Relaxed structures from a DFT study of CN adsorbed on Si-terminated TaSi2(10-12)

They can include metastable forms and reference structures, such as a clean host or a free molecule. Learned potentials proposed many of the starting structures, and made any amorphous part.

A slab (CNSi60Ta27), relaxed in rev-vdW-DF2 with the first 45 atoms held:
89
Lattice="14.3049 0 0 -4.6427 10.6756 0 0 0 22.5" pbc="T T F"
Si 10.787 1.638 6
Si 6.519 2.264 6.038
Si -0.298 5.197 6
Si 9.74 5.822 6.038
Si 2.923 8.755 6
Si -1.344 9.381 6.038
Si 13.721 0.529 6.488
Si 2.636 4.087 6.488
Si 5.857 7.646 6.488
Ta 8.317 0.564 6.88
Si 4.068 1.101 6.86
Ta 11.538 4.123 6.88
Si 7.289 4.66 6.86
Ta 0.454 7.681 6.88
Si 10.509 8.218 6.86
Ta 0.257 3.004 7.31
Ta 3.478 6.563 7.31
Ta 6.698 10.121 7.31
Ta 1.67 0.107 7.74
Ta 4.891 3.665 7.74
Ta 8.112 7.224 7.74
Si 9.069 3.049 7.759
Si -2.015 6.607 7.759
Si 1.205 10.166 7.759
Si 12.182 1.921 8.132
Si 1.098 5.48 8.132
Si 4.319 9.038 8.132
Si 6.761 2.045 8.581
Si 2.493 2.671 8.62
Si 9.981 5.604 8.581
Si 5.714 6.229 8.62
Si -1.103 9.162 8.581
Si 8.935 9.788 8.62
Si 9.695 0.936 9.069
Si -1.389 4.494 9.069
Si 1.831 8.053 9.069
Si 0.042 1.508 9.442
Si 3.263 5.067 9.442
Si 6.483 8.625 9.442
Ta 4.291 0.971 9.461
Ta 7.512 4.53 9.461
Ta 10.733 8.088 9.461
Ta 10.536 3.411 9.891
Ta -0.548 6.97 9.891
Ta 2.672 10.528 9.891
Ta 11.946 0.505 10.322
Si 5.046 3.446 10.313
Ta 0.864 4.075 10.307
Si 8.258 6.996 10.304
Ta 4.079 7.628 10.29
Si -2.821 10.56 10.341
Si 8.185 2.326 10.693
Si 11.408 5.889 10.696
Si 0.333 9.419 10.678
Si 9.21 9.571 11.147
Si 2.715 2.484 11.224
Si 12.789 3.07 11.195
Si 1.686 6.639 11.168
Si 4.906 10.185 11.157
Si 5.911 6.018 11.25
Si 5.697 1.365 11.69
Si 8.862 4.91 11.72
Si -2.253 8.502 11.752
Ta 3.499 4.978 12.026
Ta 6.719 8.508 12.025
Ta 0.277 1.355 12.093
Si 10.363 1.966 12.171
Si -0.695 5.496 12.222
Si 2.533 9.04 12.205
Ta 3.402 0.267 12.37
Ta 6.547 3.795 12.383
Ta 9.728 7.318 12.391
Ta 7.926 0.919 12.845
Ta 11.137 4.47 12.832
Ta 0.032 8.054 12.845
Si 1.089 3.854 12.944
Si 4.346 7.425 12.931
Si 12.091 0.299 12.998
Si 4.198 2.693 13.195
Si 7.334 6.196 13.243
Si 12.71 2.615 13.627
Si 8.864 3.32 13.63
Si 1.705 6.255 13.581
Si -2.232 6.877 13.626
Si 9.302 9.546 13.57
Si 5.008 9.858 13.571
Si 1.052 10.439 13.627
C 1.822 0.307 13.677
N 0.703 0.254 14.218

A slab (CNSi60Ta27), relaxed in rev-vdW-DF2 with the first 45 atoms held:
89
Lattice="14.3049 0 0 -4.6427 10.6756 0 0 0 22.5" pbc="T T F"
Si 10.787 1.638 6
Si 6.519 2.264 6.038
Si -0.298 5.197 6
Si 9.74 5.822 6.038
Si 2.923 8.755 6
Si -1.344 9.381 6.038
Si 13.721 0.529 6.488
Si 2.636 4.087 6.488
Si 5.857 7.646 6.488
Ta 8.317 0.564 6.88
Si 4.068 1.101 6.86
Ta 11.538 4.123 6.88
Si 7.289 4.66 6.86
Ta 0.454 7.681 6.88
Si 10.509 8.218 6.86
Ta 0.257 3.004 7.31
Ta 3.478 6.563 7.31
Ta 6.698 10.121 7.31
Ta 1.67 0.107 7.74
Ta 4.891 3.665 7.74
Ta 8.112 7.224 7.74
Si 9.069 3.049 7.759
Si -2.015 6.607 7.759
Si 1.205 10.166 7.759
Si 12.182 1.921 8.132
Si 1.098 5.48 8.132
Si 4.319 9.038 8.132
Si 6.761 2.045 8.581
Si 2.493 2.671 8.62
Si 9.981 5.604 8.581
Si 5.714 6.229 8.62
Si -1.103 9.162 8.581
Si 8.935 9.788 8.62
Si 9.695 0.936 9.069
Si -1.389 4.494 9.069
Si 1.831 8.053 9.069
Si 0.042 1.508 9.442
Si 3.263 5.067 9.442
Si 6.483 8.625 9.442
Ta 4.291 0.971 9.461
Ta 7.512 4.53 9.461
Ta 10.733 8.088 9.461
Ta 10.536 3.411 9.891
Ta -0.548 6.97 9.891
Ta 2.672 10.528 9.891
Ta 11.946 0.525 10.299
Si 5.042 3.433 10.317
Ta 0.865 4.072 10.3
Si 8.258 6.994 10.306
Ta 4.085 7.629 10.296
Si -2.803 10.565 10.338
Si 8.17 2.331 10.694
Si 11.4 5.875 10.716
Si 0.308 9.448 10.706
Si 1.698 6.616 11.146
Si 12.777 3.078 11.186
Si 9.132 9.572 11.198
Si 4.918 10.193 11.154
Si 2.69 2.435 11.265
Si 5.913 6.009 11.259
Si -2.224 8.424 11.61
Si 5.628 1.331 11.745
Si 8.865 4.917 11.723
Ta 0.278 1.396 12.027
Ta 3.498 4.952 12.03
Ta 6.725 8.52 12.023
Si 10.399 1.925 12.214
Si 2.543 9.033 12.178
Si -0.696 5.497 12.25
Ta 6.533 3.777 12.396
Ta 9.722 7.371 12.392
Ta 3.288 0.152 12.561
Ta 7.929 0.917 12.821
Ta 0.033 8.057 12.841
Si 12.208 0.256 12.941
Si 1.094 3.83 12.94
Ta 11.129 4.445 12.853
Si 4.34 7.412 12.93
Si 4.148 2.686 13.24
Si 7.358 6.219 13.239
Si -3.864 9.79 13.257
Si 12.737 2.608 13.597
Si 8.86 3.323 13.635
Si 1.739 6.255 13.564
Si -2.357 6.872 13.615
Si 4.967 9.822 13.563
Si 1.125 10.421 13.674
C -1.508 9.377 14.065
N -1.456 8.199 14.547

A slab (CNSi60Ta27), relaxed in rev-vdW-DF2 with the first 45 atoms held:
89
Lattice="14.3049 0 0 -4.6427 10.6756 0 0 0 22.5" pbc="T T F"
Si 10.787 1.638 6
Si 6.519 2.264 6.038
Si -0.298 5.197 6
Si 9.74 5.822 6.038
Si 2.923 8.755 6
Si -1.344 9.381 6.038
Si 13.721 0.529 6.488
Si 2.636 4.087 6.488
Si 5.857 7.646 6.488
Ta 8.317 0.564 6.88
Si 4.068 1.101 6.86
Ta 11.538 4.123 6.88
Si 7.289 4.66 6.86
Ta 0.454 7.681 6.88
Si 10.509 8.218 6.86
Ta 0.257 3.004 7.31
Ta 3.478 6.563 7.31
Ta 6.698 10.121 7.31
Ta 1.67 0.107 7.74
Ta 4.891 3.665 7.74
Ta 8.112 7.224 7.74
Si 9.069 3.049 7.759
Si -2.015 6.607 7.759
Si 1.205 10.166 7.759
Si 12.182 1.921 8.132
Si 1.098 5.48 8.132
Si 4.319 9.038 8.132
Si 6.761 2.045 8.581
Si 2.493 2.671 8.62
Si 9.981 5.604 8.581
Si 5.714 6.229 8.62
Si -1.103 9.162 8.581
Si 8.935 9.788 8.62
Si 9.695 0.936 9.069
Si -1.389 4.494 9.069
Si 1.831 8.053 9.069
Si 0.042 1.508 9.442
Si 3.263 5.067 9.442
Si 6.483 8.625 9.442
Ta 4.291 0.971 9.461
Ta 7.512 4.53 9.461
Ta 10.733 8.088 9.461
Ta 10.536 3.411 9.891
Ta -0.548 6.97 9.891
Ta 2.672 10.528 9.891
Ta 11.948 0.516 10.294
Si 5.039 3.445 10.314
Ta 0.866 4.074 10.302
Si 8.279 7.012 10.319
Ta 4.09 7.631 10.294
Si -2.816 10.563 10.308
Si 8.191 2.318 10.688
Si 11.404 5.88 10.694
Si 0.316 9.441 10.692
Si 2.702 2.451 11.234
Si 12.781 3.088 11.173
Si 1.69 6.647 11.177
Si 4.903 10.206 11.166
Si 5.912 6.013 11.314
Si 9.149 9.58 11.251
Si 5.644 1.348 11.716
Si -2.199 8.485 11.706
Si 8.856 4.913 11.76
Ta 0.291 1.411 12.022
Ta 3.495 4.971 12.023
Ta 6.712 8.563 12
Si 10.426 1.91 12.175
Si -0.674 5.482 12.206
Si 2.53 9.041 12.203
Ta 3.328 0.229 12.381
Ta 6.55 3.74 12.424
Ta 9.805 7.355 12.376
Ta 7.917 0.906 12.838
Ta 11.136 4.471 12.843
Ta 0.053 8.035 12.839
Si 12.22 0.273 12.94
Si 1.133 3.824 12.946
Si 4.309 7.397 12.935
Si 4.104 2.663 13.24
Si -3.71 9.785 13.238
Si 7.49 6.469 13.261
Si 12.77 2.646 13.577
Si 8.942 3.212 13.623
Si 1.659 6.189 13.581
Si -2.203 6.873 13.611
Si 4.918 9.771 13.578
Si 1.006 10.425 13.622
C 6.652 4.841 14.243
N 6.926 5.806 14.94
